Relaxed surfaces of Sc3Te3Se (I4132)

Miller indices refer to the conventional cell with roughly a = 11.4 Å. A slab's termination, or an adsorbate's site, needn't be the most stable one. Unless it was free, the lattice is the bulk crystal's, which may come from another functional.

A (100) slab with H added as an adsorbate (1 H, 24 Sc, 8 Se and 24 Te atoms), relaxed in RPBE with the first 28 atoms held:
57
Lattice="11.597 0 0 0 11.597 0 0 0 23.6849" pbc="T T F"
Te 10.321 1.345 5.585
Te 1.276 4.454 5.585
Te 4.284 1.339 6.052
Te 7.313 4.459 6.052
Te 4.343 7.288 6.12
Te 7.254 10.108 6.12
Se 10.167 7.332 6.29
Se 1.43 10.063 6.29
Sc 1.461 1.554 6.37
Sc 10.136 4.244 6.37
Sc 1.396 7.247 6.491
Sc 10.201 10.149 6.491
Sc 7.346 7.255 6.609
Sc 4.251 10.14 6.609
Sc 4.362 1.417 9.042
Sc 7.235 4.381 9.042
Te 7.27 1.446 9.075
Te 4.327 4.352 9.075
Sc 4.437 7.269 9.142
Sc 10.087 7.271 9.081
Sc 1.51 10.125 9.081
Sc 7.16 10.127 9.142
Te 1.42 1.481 9.171
Te 10.177 4.317 9.171
Te 1.464 7.19 9.276
Se 7.254 7.26 9.278
Se 4.343 10.135 9.278
Te 10.134 10.205 9.276
Se 4.377 1.446 11.905
Se 7.22 4.354 11.905
Sc 7.211 1.481 12.043
Sc 4.386 4.319 12.043
Te 10.16 7.306 12.004
Te 1.438 10.091 12.004
Sc 1.518 1.446 12.11
Sc 10.079 4.353 12.111
Te 4.301 7.228 12.101
Sc 7.208 7.255 12.118
Sc 4.389 10.142 12.118
Te 7.296 10.169 12.101
Te 10.168 1.428 12.154
Te 1.43 4.371 12.156
Sc 4.413 1.399 14.577
Sc 7.185 4.401 14.577
Se 1.663 1.28 14.79
Se 9.935 4.519 14.79
Sc 10.087 7.428 14.825
Sc 1.51 9.96 14.826
Sc 10.464 1.655 15.024
Sc 1.133 4.14 15.026
Te 7.344 1.548 15.083
Te 4.254 4.252 15.083
Te 7.239 7.218 15.091
Te 4.358 10.18 15.09
Te 1.193 7.066 15.673
Te 10.406 10.328 15.673
H 11.595 2.898 16.152

A (100) slab with H added as an adsorbate (1 H, 24 Sc, 8 Se and 24 Te atoms), relaxed in RPBE with the first 28 atoms held:
57
Lattice="11.597 0 0 0 11.597 0 0 0 23.6849" pbc="T T F"
Te 10.321 1.345 5.585
Te 1.276 4.454 5.585
Te 4.284 1.339 6.052
Te 7.313 4.459 6.052
Te 4.343 7.288 6.12
Te 7.254 10.108 6.12
Se 10.167 7.332 6.29
Se 1.43 10.063 6.29
Sc 1.461 1.554 6.37
Sc 10.136 4.244 6.37
Sc 1.396 7.247 6.491
Sc 10.201 10.149 6.491
Sc 7.346 7.255 6.609
Sc 4.251 10.14 6.609
Sc 4.362 1.417 9.042
Sc 7.235 4.381 9.042
Te 7.27 1.446 9.075
Te 4.327 4.352 9.075
Sc 4.437 7.269 9.142
Sc 10.087 7.271 9.081
Sc 1.51 10.125 9.081
Sc 7.16 10.127 9.142
Te 1.42 1.481 9.171
Te 10.177 4.317 9.171
Te 1.464 7.19 9.276
Se 7.254 7.26 9.278
Se 4.343 10.135 9.278
Te 10.134 10.205 9.276
Se 4.345 1.453 11.918
Se 7.251 4.331 11.914
Te 1.465 4.387 11.938
Sc 7.207 1.454 12.045
Sc 4.433 4.331 12.035
Te 10.172 7.275 12.002
Te 1.421 10.106 12.019
Te 10.133 1.414 12.065
Sc 1.445 1.454 12.118
Sc 10.097 4.313 12.128
Te 4.322 7.237 12.104
Sc 7.232 7.219 12.135
Te 7.277 10.144 12.107
Sc 4.368 10.165 12.134
Sc 4.273 1.431 14.585
Sc 7.336 4.361 14.589
Sc 1.371 4.321 14.734
Sc 10.15 7.215 14.816
Sc 1.467 9.949 14.833
Se 1.493 1.49 14.878
Se 10.144 4.367 14.863
Te 4.334 4.293 15.048
Sc 10.228 1.312 15.063
Te 7.211 1.503 15.065
Te 7.3 7.152 15.105
Te 4.294 10.226 15.112
Te 1.326 7.089 15.58
Te 10.349 10.082 15.662
H 10.455 1.954 16.75

A (100) slab with H added as an adsorbate (1 H, 24 Sc, 8 Se and 24 Te atoms), relaxed in RPBE with the first 28 atoms held:
57
Lattice="11.597 0 0 0 11.597 0 0 0 23.6849" pbc="T T F"
Te 10.321 1.345 5.585
Te 1.276 4.454 5.585
Te 4.284 1.339 6.052
Te 7.313 4.459 6.052
Te 4.343 7.288 6.12
Te 7.254 10.108 6.12
Se 10.167 7.332 6.29
Se 1.43 10.063 6.29
Sc 1.461 1.554 6.37
Sc 10.136 4.244 6.37
Sc 1.396 7.247 6.491
Sc 10.201 10.149 6.491
Sc 7.346 7.255 6.609
Sc 4.251 10.14 6.609
Sc 4.362 1.417 9.042
Sc 7.235 4.381 9.042
Te 7.27 1.446 9.075
Te 4.327 4.352 9.075
Sc 4.437 7.269 9.142
Sc 10.087 7.271 9.081
Sc 1.51 10.125 9.081
Sc 7.16 10.127 9.142
Te 1.42 1.481 9.171
Te 10.177 4.317 9.171
Te 1.464 7.19 9.276
Se 7.254 7.26 9.278
Se 4.343 10.135 9.278
Te 10.134 10.205 9.276
Te 10.139 1.354 11.933
Se 4.352 1.476 11.916
Se 7.245 4.322 11.916
Te 1.458 4.445 11.933
Sc 7.166 1.459 12.043
Sc 4.431 4.339 12.043
Te 10.141 7.194 12.008
Te 1.456 10.201 12.008
Sc 1.509 1.519 12.118
Sc 10.088 4.28 12.118
Te 4.327 7.252 12.102
Te 7.27 10.143 12.102
Sc 7.244 7.209 12.194
Sc 4.353 10.186 12.194
H 0 8.698 13.929
Sc 4.243 1.464 14.592
Sc 7.354 4.335 14.592
Sc 10.228 1.436 14.738
Sc 1.369 4.362 14.738
Se 1.45 1.639 14.883
Se 10.147 4.16 14.883
Sc 10.286 7.723 14.878
Sc 1.311 9.672 14.878
Te 7.241 1.467 15.055
Te 4.356 4.331 15.055
Te 7.416 7.142 15.117
Te 4.181 10.253 15.117
Te 1.176 6.956 16.074
Te 10.421 10.439 16.074

A (100) slab (24 Sc, 8 Se and 24 Te atoms), relaxed in RPBE with the first 28 atoms held:
56
Lattice="11.597 0 0 0 11.597 0 0 0 23.6849" pbc="T T F"
Te 10.321 1.345 5.585
Te 1.276 4.454 5.585
Te 4.284 1.339 6.052
Te 7.313 4.459 6.052
Te 4.343 7.288 6.12
Te 7.254 10.108 6.12
Se 10.167 7.332 6.29
Se 1.43 10.063 6.29
Sc 1.461 1.554 6.37
Sc 10.136 4.244 6.37
Sc 1.396 7.247 6.491
Sc 10.201 10.149 6.491
Sc 7.346 7.255 6.609
Sc 4.251 10.14 6.609
Sc 4.362 1.417 9.042
Sc 7.235 4.381 9.042
Te 7.27 1.446 9.075
Te 4.327 4.352 9.075
Sc 4.437 7.269 9.142
Sc 10.087 7.271 9.081
Sc 1.51 10.125 9.081
Sc 7.16 10.127 9.142
Te 1.42 1.481 9.171
Te 10.177 4.317 9.171
Te 1.464 7.19 9.276
Se 7.254 7.26 9.278
Se 4.343 10.135 9.278
Te 10.134 10.205 9.276
Te 10.13 1.39 11.901
Se 4.337 1.462 11.901
Se 7.26 4.337 11.901
Te 1.467 4.408 11.901
Sc 7.154 1.474 12.042
Sc 4.443 4.324 12.042
Te 10.177 7.271 12.019
Te 1.42 10.124 12.019
Sc 1.497 1.482 12.106
Sc 10.1 4.316 12.106
Te 4.324 7.246 12.109
Sc 7.231 7.214 12.146
Te 7.273 10.149 12.109
Sc 4.366 10.182 12.146
Sc 4.263 1.471 14.569
Sc 7.333 4.328 14.569
Sc 10.202 1.449 14.684
Sc 1.395 4.348 14.683
Sc 10.137 7.391 14.821
Sc 1.459 10.003 14.821
Se 1.431 1.54 14.893
Se 10.166 4.259 14.893
Te 7.255 1.477 15.064
Te 4.341 4.322 15.064
Te 7.316 7.127 15.129
Te 4.281 10.269 15.129
Te 1.276 7.136 15.605
Te 10.32 10.258 15.605

A (100) slab with O added as an adsorbate (1 O, 24 Sc, 8 Se and 24 Te atoms), relaxed in RPBE with the first 28 atoms held:
57
Lattice="11.597 0 0 0 11.597 0 0 0 23.6849" pbc="T T F"
Te 10.321 1.345 5.585
Te 1.276 4.454 5.585
Te 4.284 1.339 6.052
Te 7.313 4.459 6.052
Te 4.343 7.288 6.12
Te 7.254 10.108 6.12
Se 10.167 7.332 6.29
Se 1.43 10.063 6.29
Sc 1.461 1.554 6.37
Sc 10.136 4.244 6.37
Sc 1.396 7.247 6.491
Sc 10.201 10.149 6.491
Sc 7.346 7.255 6.609
Sc 4.251 10.14 6.609
Sc 4.362 1.417 9.042
Sc 7.235 4.381 9.042
Te 7.27 1.446 9.075
Te 4.327 4.352 9.075
Sc 4.437 7.269 9.142
Sc 10.087 7.271 9.081
Sc 1.51 10.125 9.081
Sc 7.16 10.127 9.142
Te 1.42 1.481 9.171
Te 10.177 4.317 9.171
Te 1.464 7.19 9.276
Se 7.254 7.26 9.278
Se 4.343 10.135 9.278
Te 10.134 10.205 9.276
Se 4.403 1.433 11.914
Se 7.193 4.366 11.914
Sc 7.268 1.485 12.047
Sc 4.328 4.313 12.047
Te 10.15 7.347 11.992
Te 1.446 10.049 11.994
Sc 1.503 1.393 12.132
Sc 10.093 4.407 12.132
Te 4.29 7.215 12.093
Sc 7.197 7.276 12.109
Sc 4.398 10.12 12.108
Te 7.306 10.18 12.093
Te 10.184 1.473 12.282
Te 1.411 4.326 12.282
Sc 4.469 1.328 14.594
Sc 7.127 4.471 14.595
Se 1.766 1.094 14.746
Se 9.829 4.709 14.745
Sc 10.047 7.479 14.845
Sc 1.547 9.914 14.847
Te 7.361 1.605 15.08
Te 4.234 4.193 15.079
Te 7.18 7.292 15.068
Te 4.414 10.104 15.068
Sc 10.604 1.594 15.263
Sc 0.982 4.189 15.264
Te 1.128 7.089 15.807
Te 10.469 10.299 15.818
O 11.586 2.895 16.266

A (100) slab with O added as an adsorbate (1 O, 24 Sc, 8 Se and 24 Te atoms), relaxed in RPBE with the first 28 atoms held:
57
Lattice="11.597 0 0 0 11.597 0 0 0 23.6849" pbc="T T F"
Te 10.321 1.345 5.585
Te 1.276 4.454 5.585
Te 4.284 1.339 6.052
Te 7.313 4.459 6.052
Te 4.343 7.288 6.12
Te 7.254 10.108 6.12
Se 10.167 7.332 6.29
Se 1.43 10.063 6.29
Sc 1.461 1.554 6.37
Sc 10.136 4.244 6.37
Sc 1.396 7.247 6.491
Sc 10.201 10.149 6.491
Sc 7.346 7.255 6.609
Sc 4.251 10.14 6.609
Sc 4.362 1.417 9.042
Sc 7.235 4.381 9.042
Te 7.27 1.446 9.075
Te 4.327 4.352 9.075
Sc 4.437 7.269 9.142
Sc 10.087 7.271 9.081
Sc 1.51 10.125 9.081
Sc 7.16 10.127 9.142
Te 1.42 1.481 9.171
Te 10.177 4.317 9.171
Te 1.464 7.19 9.276
Se 7.254 7.26 9.278
Se 4.343 10.135 9.278
Te 10.134 10.205 9.276
Se 7.462 3.986 11.805
Te 10.199 1.364 11.934
Se 4.386 1.536 11.928
Te 1.617 4.381 11.994
Te 3.901 7.477 12.027
Te 1.352 10.153 12.021
Sc 4.308 10.325 12.021
Sc 7.207 1.35 12.073
Sc 1.556 1.45 12.114
Sc 10.238 4.324 12.122
Te 9.881 7.185 12.13
Te 7.231 10.039 12.093
Sc 4.872 4.845 12.36
O 6.208 5.94 13.488
Sc 6.245 7.858 13.825
Sc 4.351 1.379 14.578
Sc 7.323 4.684 14.569
Sc 10.266 1.441 14.713
Sc 1.443 4.344 14.762
Sc 1.525 10.079 14.808
Se 1.521 1.447 14.913
Se 10.264 4.234 14.889
Sc 10.252 7.44 14.895
Te 7.318 1.682 15.058
Te 4.431 10.118 15.088
Te 4.31 4.142 15.36
Te 1.378 7.168 15.6
Te 10.399 10.285 15.658
Te 7.726 7.056 16.23

A (100) slab with O added as an adsorbate (1 O, 24 Sc, 8 Se and 24 Te atoms), relaxed in RPBE with the first 28 atoms held:
57
Lattice="11.597 0 0 0 11.597 0 0 0 23.6849" pbc="T T F"
Te 10.321 1.345 5.585
Te 1.276 4.454 5.585
Te 4.284 1.339 6.052
Te 7.313 4.459 6.052
Te 4.343 7.288 6.12
Te 7.254 10.108 6.12
Se 10.167 7.332 6.29
Se 1.43 10.063 6.29
Sc 1.461 1.554 6.37
Sc 10.136 4.244 6.37
Sc 1.396 7.247 6.491
Sc 10.201 10.149 6.491
Sc 7.346 7.255 6.609
Sc 4.251 10.14 6.609
Sc 4.362 1.417 9.042
Sc 7.235 4.381 9.042
Te 7.27 1.446 9.075
Te 4.327 4.352 9.075
Sc 4.437 7.269 9.142
Sc 10.087 7.271 9.081
Sc 1.51 10.125 9.081
Sc 7.16 10.127 9.142
Te 1.42 1.481 9.171
Te 10.177 4.317 9.171
Te 1.464 7.19 9.276
Se 7.254 7.26 9.278
Se 4.343 10.135 9.278
Te 10.134 10.205 9.276
Se 4.327 1.398 11.881
Se 7.309 4.355 11.852
Te 10.106 1.427 11.974
Sc 4.495 4.313 11.997
Te 1.421 10.114 12.017
Sc 1.476 1.474 12.093
Sc 7.152 1.515 12.052
Te 4.331 7.237 12.127
Te 10.171 7.294 12.059
Te 7.26 10.156 12.121
Te 1.515 4.41 12.167
Sc 10.115 4.36 12.171
Sc 7.232 7.151 12.19
Sc 4.362 10.201 12.216
O 4.64 3.79 13.906
Sc 4.116 1.831 14.671
Se 1.337 1.477 14.843
Sc 10.172 1.497 14.773
Sc 1.428 10.162 14.826
Sc 10.136 7.263 14.873
Se 10.367 4.311 14.955
Sc 1.434 4.426 15.048
Te 7.179 1.841 15.085
Te 7.268 6.966 15.148
Te 4.263 10.51 15.112
Sc 5.841 4.431 15.284
Te 10.237 10.263 15.527
Te 1.324 7.258 15.6
Te 3.651 3.678 16.978

A (100) slab with CO added as an adsorbate (1 C, 1 O, 24 Sc, 8 Se and 24 Te atoms), relaxed in RPBE with the first 28 atoms held:
58
Lattice="11.597 0 0 0 11.597 0 0 0 23.6849" pbc="T T F"
Te 10.321 1.345 5.585
Te 1.276 4.454 5.585
Te 4.284 1.339 6.052
Te 7.313 4.459 6.052
Te 4.343 7.288 6.12
Te 7.254 10.108 6.12
Se 10.167 7.332 6.29
Se 1.43 10.063 6.29
Sc 1.461 1.554 6.37
Sc 10.136 4.244 6.37
Sc 1.396 7.247 6.491
Sc 10.201 10.149 6.491
Sc 7.346 7.255 6.609
Sc 4.251 10.14 6.609
Sc 4.362 1.417 9.042
Sc 7.235 4.381 9.042
Te 7.27 1.446 9.075
Te 4.327 4.352 9.075
Sc 4.437 7.269 9.142
Sc 10.087 7.271 9.081
Sc 1.51 10.125 9.081
Sc 7.16 10.127 9.142
Te 1.42 1.481 9.171
Te 10.177 4.317 9.171
Te 1.464 7.19 9.276
Se 7.254 7.26 9.278
Se 4.343 10.135 9.278
Te 10.134 10.205 9.276
Te 10.127 1.399 11.933
Se 4.337 1.461 11.907
Se 7.254 4.336 11.904
Te 1.464 4.402 11.91
Sc 4.437 4.329 12.036
Te 10.177 7.275 12.008
Te 1.419 10.117 12.014
Sc 1.448 1.474 12.131
Sc 7.198 1.471 12.06
Sc 10.094 4.314 12.111
Te 4.327 7.245 12.106
Sc 7.236 7.216 12.138
Te 7.272 10.149 12.107
Sc 4.366 10.18 12.14
Sc 4.248 1.465 14.573
Sc 7.332 4.354 14.573
Sc 1.403 4.342 14.697
Sc 10.214 1.435 14.813
Sc 10.137 7.261 14.809
Sc 1.468 9.954 14.814
Se 1.461 1.541 14.905
Se 10.16 4.317 14.881
Te 7.226 1.504 15.066
Te 4.342 4.322 15.055
Te 7.307 7.148 15.125
Te 4.285 10.26 15.124
Te 10.325 10.189 15.534
Te 1.284 7.112 15.634
C 10.143 1.67 17.145
O 10.094 1.78 18.286

A (100) slab with CO added as an adsorbate (1 C, 1 O, 24 Sc, 8 Se and 24 Te atoms), relaxed in RPBE with the first 28 atoms held:
58
Lattice="11.597 0 0 0 11.597 0 0 0 23.6849" pbc="T T F"
Te 10.321 1.345 5.585
Te 1.276 4.454 5.585
Te 4.284 1.339 6.052
Te 7.313 4.459 6.052
Te 4.343 7.288 6.12
Te 7.254 10.108 6.12
Se 10.167 7.332 6.29
Se 1.43 10.063 6.29
Sc 1.461 1.554 6.37
Sc 10.136 4.244 6.37
Sc 1.396 7.247 6.491
Sc 10.201 10.149 6.491
Sc 7.346 7.255 6.609
Sc 4.251 10.14 6.609
Sc 4.362 1.417 9.042
Sc 7.235 4.381 9.042
Te 7.27 1.446 9.075
Te 4.327 4.352 9.075
Sc 4.437 7.269 9.142
Sc 10.087 7.271 9.081
Sc 1.51 10.125 9.081
Sc 7.16 10.127 9.142
Te 1.42 1.481 9.171
Te 10.177 4.317 9.171
Te 1.464 7.19 9.276
Se 7.254 7.26 9.278
Se 4.343 10.135 9.278
Te 10.134 10.205 9.276
Te 10.122 1.378 11.89
Se 4.332 1.467 11.919
Se 7.236 4.317 11.942
Sc 7.158 1.43 12.034
Te 1.416 10.18 11.957
Sc 1.478 1.519 12.131
Sc 10.155 4.321 12.146
Te 1.456 4.436 12.053
Sc 4.373 4.351 12.051
Te 4.365 7.249 12.108
Te 10.183 7.236 12.059
Te 7.27 10.134 12.104
Sc 4.352 10.166 12.145
Sc 7.299 7.209 12.269
Sc 4.203 1.415 14.598
Sc 7.293 4.317 14.628
Sc 10.214 1.337 14.702
Se 10.045 4.055 14.841
O 1.184 8.04 14.808
Sc 1.365 10.04 14.778
Se 1.429 1.483 14.857
Te 7.216 1.434 15.022
Sc 1.22 4.669 15.01
C 1.131 6.743 15.019
Te 4.35 4.283 15.06
Te 7.54 7.095 15.141
Sc 10.577 7.398 15.115
Te 4.238 10.218 15.102
Te 10.346 10.299 15.877
Te 0.482 6.185 17.287

A (100) slab with OH added as an adsorbate (1 H, 1 O, 24 Sc, 8 Se and 24 Te atoms), relaxed in RPBE with the first 28 atoms held:
58
Lattice="11.597 0 0 0 11.597 0 0 0 23.6849" pbc="T T F"
Te 10.321 1.345 5.585
Te 1.276 4.454 5.585
Te 4.284 1.339 6.052
Te 7.313 4.459 6.052
Te 4.343 7.288 6.12
Te 7.254 10.108 6.12
Se 10.167 7.332 6.29
Se 1.43 10.063 6.29
Sc 1.461 1.554 6.37
Sc 10.136 4.244 6.37
Sc 1.396 7.247 6.491
Sc 10.201 10.149 6.491
Sc 7.346 7.255 6.609
Sc 4.251 10.14 6.609
Sc 4.362 1.417 9.042
Sc 7.235 4.381 9.042
Te 7.27 1.446 9.075
Te 4.327 4.352 9.075
Sc 4.437 7.269 9.142
Sc 10.087 7.271 9.081
Sc 1.51 10.125 9.081
Sc 7.16 10.127 9.142
Te 1.42 1.481 9.171
Te 10.177 4.317 9.171
Te 1.464 7.19 9.276
Se 7.254 7.26 9.278
Se 4.343 10.135 9.278
Te 10.134 10.205 9.276
Se 4.343 1.465 11.923
Se 7.254 4.337 11.905
Te 1.467 4.395 11.906
Sc 7.22 1.457 12.036
Sc 4.438 4.344 12.028
Te 10.177 7.269 12.002
Te 1.422 10.118 12.017
Sc 1.422 1.466 12.118
Sc 10.094 4.305 12.111
Te 4.324 7.249 12.103
Sc 7.236 7.223 12.131
Te 7.276 10.149 12.108
Sc 4.366 10.18 12.134
Te 10.126 1.394 12.2
Sc 4.275 1.458 14.589
Sc 7.34 4.377 14.577
Sc 1.403 4.341 14.698
Sc 10.154 7.249 14.817
Sc 1.473 9.892 14.824
Se 1.504 1.547 14.882
Se 10.162 4.382 14.862
Te 4.349 4.322 15.042
Te 7.203 1.522 15.052
Te 7.307 7.165 15.107
Te 4.292 10.252 15.119
Sc 10.251 1.43 15.311
Te 1.327 7.083 15.629
Te 10.362 10.083 15.606
O 10.307 1.749 17.14
H 10.238 1.591 18.088

A (100) slab with OH added as an adsorbate (1 H, 1 O, 24 Sc, 8 Se and 24 Te atoms), relaxed in RPBE with the first 28 atoms held:
58
Lattice="11.597 0 0 0 11.597 0 0 0 23.6849" pbc="T T F"
Te 10.321 1.345 5.585
Te 1.276 4.454 5.585
Te 4.284 1.339 6.052
Te 7.313 4.459 6.052
Te 4.343 7.288 6.12
Te 7.254 10.108 6.12
Se 10.167 7.332 6.29
Se 1.43 10.063 6.29
Sc 1.461 1.554 6.37
Sc 10.136 4.244 6.37
Sc 1.396 7.247 6.491
Sc 10.201 10.149 6.491
Sc 7.346 7.255 6.609
Sc 4.251 10.14 6.609
Sc 4.362 1.417 9.042
Sc 7.235 4.381 9.042
Te 7.27 1.446 9.075
Te 4.327 4.352 9.075
Sc 4.437 7.269 9.142
Sc 10.087 7.271 9.081
Sc 1.51 10.125 9.081
Sc 7.16 10.127 9.142
Te 1.42 1.481 9.171
Te 10.177 4.317 9.171
Te 1.464 7.19 9.276
Se 7.254 7.26 9.278
Se 4.343 10.135 9.278
Te 10.134 10.205 9.276
Se 4.386 1.443 11.906
Se 7.214 4.354 11.902
Sc 7.228 1.482 12.048
Sc 4.373 4.313 12.045
Te 10.158 7.314 11.997
Te 1.439 10.078 12.006
Sc 1.513 1.435 12.097
Sc 10.084 4.359 12.102
Te 4.297 7.224 12.099
Sc 7.201 7.257 12.107
Sc 4.393 10.139 12.108
Te 7.299 10.17 12.101
Te 10.173 1.429 12.232
Te 1.429 4.363 12.221
Sc 4.448 1.38 14.578
Sc 7.155 4.423 14.572
Se 1.694 1.236 14.764
Se 9.896 4.573 14.763
Sc 10.067 7.404 14.813
Sc 1.522 9.97 14.828
Te 7.365 1.572 15.108
Sc 10.518 1.593 15.141
Sc 1.141 4.163 15.129
Te 4.24 4.233 15.102
Te 7.219 7.24 15.083
Te 4.368 10.161 15.083
Te 1.164 7.05 15.734
Te 10.428 10.318 15.732
O 0.038 2.886 16.5
H 11.066 3.41 17.092

A (100) slab with N added as an adsorbate (1 N, 24 Sc, 8 Se and 24 Te atoms), relaxed in RPBE with the first 28 atoms held:
57
Lattice="11.597 0 0 0 11.597 0 0 0 23.6849" pbc="T T F"
Te 10.321 1.345 5.585
Te 1.276 4.454 5.585
Te 4.284 1.339 6.052
Te 7.313 4.459 6.052
Te 4.343 7.288 6.12
Te 7.254 10.108 6.12
Se 10.167 7.332 6.29
Se 1.43 10.063 6.29
Sc 1.461 1.554 6.37
Sc 10.136 4.244 6.37
Sc 1.396 7.247 6.491
Sc 10.201 10.149 6.491
Sc 7.346 7.255 6.609
Sc 4.251 10.14 6.609
Sc 4.362 1.417 9.042
Sc 7.235 4.381 9.042
Te 7.27 1.446 9.075
Te 4.327 4.352 9.075
Sc 4.437 7.269 9.142
Sc 10.087 7.271 9.081
Sc 1.51 10.125 9.081
Sc 7.16 10.127 9.142
Te 1.42 1.481 9.171
Te 10.177 4.317 9.171
Te 1.464 7.19 9.276
Se 7.254 7.26 9.278
Se 4.343 10.135 9.278
Te 10.134 10.205 9.276
Se 7.45 4.052 11.673
Sc 7.191 1.44 12.033
Te 10.179 1.39 11.975
Se 4.364 1.545 11.99
Te 1.398 10.135 12.035
Sc 1.532 1.476 12.128
Te 1.539 4.421 12.097
Te 4.224 7.406 12.071
Te 7.246 10.157 12.086
Sc 4.347 10.286 12.099
Sc 10.14 4.338 12.188
Te 9.655 7.223 12.312
Sc 5.022 4.77 12.738
Sc 6.791 7.56 13.655
N 6.383 5.651 13.86
Sc 4.295 1.368 14.662
Sc 10.228 1.45 14.758
Sc 1.538 10.131 14.829
Se 1.464 1.453 14.916
Sc 1.37 4.365 14.861
Se 10.221 4.239 14.996
Te 7.267 1.683 15.062
Sc 10.292 7.45 15.077
Te 4.403 10.17 15.128
Sc 7.135 4.709 15.353
Te 1.433 7.192 15.63
Te 4.164 4.041 15.723
Te 10.424 10.318 15.734
Te 7.785 7.291 16.447

A (100) slab with N added as an adsorbate (1 N, 24 Sc, 8 Se and 24 Te atoms), relaxed in RPBE with the first 28 atoms held:
57
Lattice="11.597 0 0 0 11.597 0 0 0 23.6849" pbc="T T F"
Te 10.321 1.345 5.585
Te 1.276 4.454 5.585
Te 4.284 1.339 6.052
Te 7.313 4.459 6.052
Te 4.343 7.288 6.12
Te 7.254 10.108 6.12
Se 10.167 7.332 6.29
Se 1.43 10.063 6.29
Sc 1.461 1.554 6.37
Sc 10.136 4.244 6.37
Sc 1.396 7.247 6.491
Sc 10.201 10.149 6.491
Sc 7.346 7.255 6.609
Sc 4.251 10.14 6.609
Sc 4.362 1.417 9.042
Sc 7.235 4.381 9.042
Te 7.27 1.446 9.075
Te 4.327 4.352 9.075
Sc 4.437 7.269 9.142
Sc 10.087 7.271 9.081
Sc 1.51 10.125 9.081
Sc 7.16 10.127 9.142
Te 1.42 1.481 9.171
Te 10.177 4.317 9.171
Te 1.464 7.19 9.276
Se 7.254 7.26 9.278
Se 4.343 10.135 9.278
Te 10.134 10.205 9.276
Se 4.347 1.408 11.921
Te 1.468 4.378 11.945
Se 7.254 4.361 11.862
Te 10.113 1.422 12.022
Te 1.445 10.124 12.02
Sc 1.492 1.479 12.092
Sc 7.167 1.542 12.06
Sc 4.357 4.266 12.102
Te 4.341 7.251 12.107
Te 10.165 7.284 12.074
Te 7.271 10.162 12.117
Sc 10.13 4.348 12.223
Sc 7.236 7.134 12.285
Sc 4.381 10.198 12.268
N 4.164 3.948 14.099
Se 1.428 1.502 14.806
Sc 10.257 1.547 14.825
Sc 4.185 1.802 14.77
Sc 2.188 4.383 14.839
Se 10.62 4.316 14.899
Sc 10.27 7.038 14.887
Sc 1.481 10.115 14.854
Te 7.174 1.986 15.033
Te 4.321 10.467 15.136
Te 7.353 6.925 15.175
Sc 5.641 4.511 15.354
Te 1.463 7.246 15.536
Te 10.325 10.335 15.568
Te 3.765 3.526 17.238

A (100) slab with C added as an adsorbate (1 C, 24 Sc, 8 Se and 24 Te atoms), relaxed in RPBE with the first 28 atoms held:
57
Lattice="11.597 0 0 0 11.597 0 0 0 23.6849" pbc="T T F"
Te 10.321 1.345 5.585
Te 1.276 4.454 5.585
Te 4.284 1.339 6.052
Te 7.313 4.459 6.052
Te 4.343 7.288 6.12
Te 7.254 10.108 6.12
Se 10.167 7.332 6.29
Se 1.43 10.063 6.29
Sc 1.461 1.554 6.37
Sc 10.136 4.244 6.37
Sc 1.396 7.247 6.491
Sc 10.201 10.149 6.491
Sc 7.346 7.255 6.609
Sc 4.251 10.14 6.609
Sc 4.362 1.417 9.042
Sc 7.235 4.381 9.042
Te 7.27 1.446 9.075
Te 4.327 4.352 9.075
Sc 4.437 7.269 9.142
Sc 10.087 7.271 9.081
Sc 1.51 10.125 9.081
Sc 7.16 10.127 9.142
Te 1.42 1.481 9.171
Te 10.177 4.317 9.171
Te 1.464 7.19 9.276
Se 7.254 7.26 9.278
Se 4.343 10.135 9.278
Te 10.134 10.205 9.276
Te 1.461 4.382 11.827
Se 4.351 1.393 11.898
Te 10.137 1.416 11.959
Sc 7.179 1.495 12.044
Se 7.214 4.352 11.981
Te 10.178 7.282 12.028
Te 1.439 10.105 12.013
Sc 1.511 1.447 12.074
Te 4.337 7.237 12.096
Te 7.289 10.163 12.114
Sc 4.303 4.215 12.155
Sc 10.154 4.346 12.177
Sc 7.234 7.225 12.18
Sc 4.383 10.162 12.217
C 4.209 3.982 14.276
Sc 4.24 1.688 14.627
Sc 1.905 4.418 14.635
Sc 6.402 4.444 14.617
Se 1.472 1.533 14.827
Sc 10.301 1.509 14.752
Sc 10.27 7.155 14.829
Sc 1.506 10.094 14.829
Se 10.566 4.324 14.859
Te 7.287 1.721 15.037
Te 7.39 7.083 15.138
Te 4.34 10.396 15.118
Te 1.444 7.235 15.53
Te 10.356 10.295 15.555
Te 4.167 3.957 16.482

A (100) slab with Se2 beyond the crystal's formula (24 Sc, 10 Se and 24 Te atoms), relaxed in r2SCAN+rVV10:
58
Lattice="11.3781 0 0 0 11.3781 0 0 0 26.3489" pbc="T T F"
Te 4.291 4.383 7.285
Te 9.845 4.361 7.324
Te 7.064 1.318 7.371
Se 7.155 7.229 7.569
Se 4.205 9.7 7.554
Sc 7.156 4.239 7.667
Sc 6.731 9.94 7.735
Sc 4.599 7.124 7.774
Sc 9.942 4.301 10.079
Sc 7.057 1.436 10.239
Te 1.429 4.239 10.226
Sc 4.262 4.16 10.213
Te 9.982 1.396 10.272
Se 7.105 4.237 10.347
Sc 7.217 7.079 10.313
Te 10.026 7.146 10.296
Te 1.334 9.984 10.251
Sc 4.143 10.015 10.268
Se 4.224 1.414 10.375
Te 4.265 7.066 10.5
Te 7.109 9.968 10.467
Sc 1.468 1.391 10.557
Te 4.276 4.298 13.12
Sc 9.974 7.033 13.111
Se 1.41 1.435 13.174
Sc 4.253 1.435 13.188
Te 7.125 1.38 13.166
Sc 9.971 1.471 13.164
Sc 7.19 4.248 13.238
Se 9.974 4.249 13.174
Sc 1.374 4.252 13.184
Te 1.464 7.097 13.183
Te 7.099 7.124 13.174
Te 4.289 9.934 13.174
Te 9.924 9.947 13.229
Sc 1.41 9.97 13.16
Sc 1.453 1.377 15.792
Te 7.156 9.958 15.849
Te 4.255 7.114 15.882
Sc 7.144 7.006 16.036
Se 9.986 7.118 16.002
Se 1.43 9.998 15.973
Te 9.983 1.416 16.123
Te 4.239 1.51 16.097
Te 1.448 4.241 16.076
Te 7.076 4.196 16.053
Sc 1.409 7.165 16.11
Sc 10.063 9.96 16.135
Sc 4.208 10.08 16.081
Sc 9.921 4.281 16.27
Sc 4.283 7.491 18.614
Sc 7.099 9.623 18.575
Sc 9.984 7.067 18.681
Se 6.994 7.068 18.78
Se 4.523 10.017 18.795
Te 9.862 4.378 19.025
Te 1.526 7.159 18.978
Te 9.84 9.931 19.064
